Computed properties of AgHgBiF6 (P3)

This crystal was built from NaHgBiF6 (P3; itself a constructed crystal) by replacing Na by Ag.

How was it computed?
Structure relaxed by PBEsol in our DFT code. Also run on that structure: G0W0@HSE06 (VASP). Relaxed separately: the machine-learned potential SevenNet-l3i5.

Computing times, on virtual CPUs of a shared AMD EPYC server
Method | k-points | One run
PBEsol (our DFT code) | 5×5×7 | 30 s on 1 CPU
r2SCAN (our DFT code) | 5×5×7 | 33 s on 1 CPU
HSE06 (VASP) | 3×3×4 | not given
DD-RSH-CAM (our DFT code) | 3×3×4 | 87 s on 1 CPU
G0W0@HSE06 (VASP) | 2×2×3 | not given
evGW@r2SCAN (VASP) | 2×2×3 | not given
G0W0+BSE (VASP) | 5×5×7 | not given
SevenNet-l3i5 | n/a | under 1 s on 1 CPU
One run is the wall time to compute the 9-atom cell from scratch, at fixed geometry with those k-points, plus any analysis of its bands, orbitals and charges, which differs between methods. One run of DD-RSH-CAM (our DFT code) leaves out the run for its permittivity. The time of a method with +BSE in its name includes its semilocal bands and screening, but not the run whose gap it borrows.

The G0W0@HSE06 gap is rough, as its basis and k-mesh aren't fully converged. Spin-orbit coupling is left out of the properties listed below, though the crystal holds Bi and Hg.

Where are the atoms?
The crystal is trigonal, P3 (No. 143), with a = 6.220 Å, c = 3.620 Å. Its sites are F 3d (0.0925, 0.3978, 0.799), 3d (0.3957, 0.3192, 0.296); Ag 1a (0, 0, 0.056); Hg 1c (2/3, 1/3, 0.794); Bi 1b (1/3, 2/3, 0.305). Ag has 6 F at 2.42 to 2.43 Å.

What is known of its stability?
At 0 K, PBEsol finds no imaginary vibration at the zone centre, though r2SCAN in our DFT code finds a vibration that is very soft or unstable.

What does the calculation predict?
Band gap (eV): PBEsol gives 1.76, G0W0@HSE06 gives 5.04
Formation energy (eV/atom): PBEsol gives −1.755, SevenNet-l3i5 gives −1.817
Volume per atom (Å³): PBEsol gives 13.47, SevenNet-l3i5 gives 14.32
Mean static permittivity: PBEsol gives 24.7
Bulk modulus (GPa): PBEsol gives 96, SevenNet-l3i5 gives 77
Harmonic-mean electron mass (m_e): PBEsol gives 2.262

In PBEsol the gap is indirect; the valence edge is mainly Ag d and F p; the conduction edge is mainly Hg s and F p. evGW@r2SCAN tends to overestimate gaps. The self-consistent evGW@r2SCAN in the program VASP gives a band gap of 5.39 eV. Excitons were added by the Bethe-Salpeter equation (G0W0+BSE, in VASP), on r2SCAN bands moved rigidly to the gap of G0W0@HSE06. In tests, such excitons' binding energies lay 10 to 90% above those of published calculations. The ions are held still. In a polar crystal their screening weakens the real binding, at times severalfold if it is well under 1 eV. The equation's k-mesh and limited bands can put its refractive index 5% off, or 10% near the absorption edge. Too narrow a borrowed gap puts the excitons too low by as much, and an index too high. In G0W0+BSE, the lowest direct exciton's binding energy is 0.99 eV, the lowest bright exciton's energy is 4.39 eV and the mean refractive index at 589 nm is 1.81. The binding energy counts from the smallest direct gap, and that exciton is dark or weak.